Relaxed crystal structures

Tb4Mg3Co2 (P2/m), relaxed in r2SCAN:
{"group": "P2/m", "cell": {"a": 7.619, "b": 3.606, "c": 8.374, "beta": 109.37}, "sites": [["Tb", "2m", 0.0943, 0, 0.7225], ["Tb", "2m", 0.3944, 0, 0.1784], ["Mg", "1b", 0, 0.5, 0], ["Mg", "2n", 0.2945, 0.5, 0.4998], ["Co", "2n", 0.3533, 0.5, 0.898]]}

LaCoAl4 (Cmcm), relaxed in r2SCAN:
{"group": "Cmcm", "cell": {"a": 4.12, "b": 16.066, "c": 6.652}, "sites": [["La", "4c", 0, 0.3841, 0.25], ["Co", "4c", 0, 0.7259, 0.25], ["Al", "4a", 0, 0, 0], ["Al", "4c", 0, 0.5832, 0.25], ["Al", "8f", 0, 0.195, 0.0565]]}
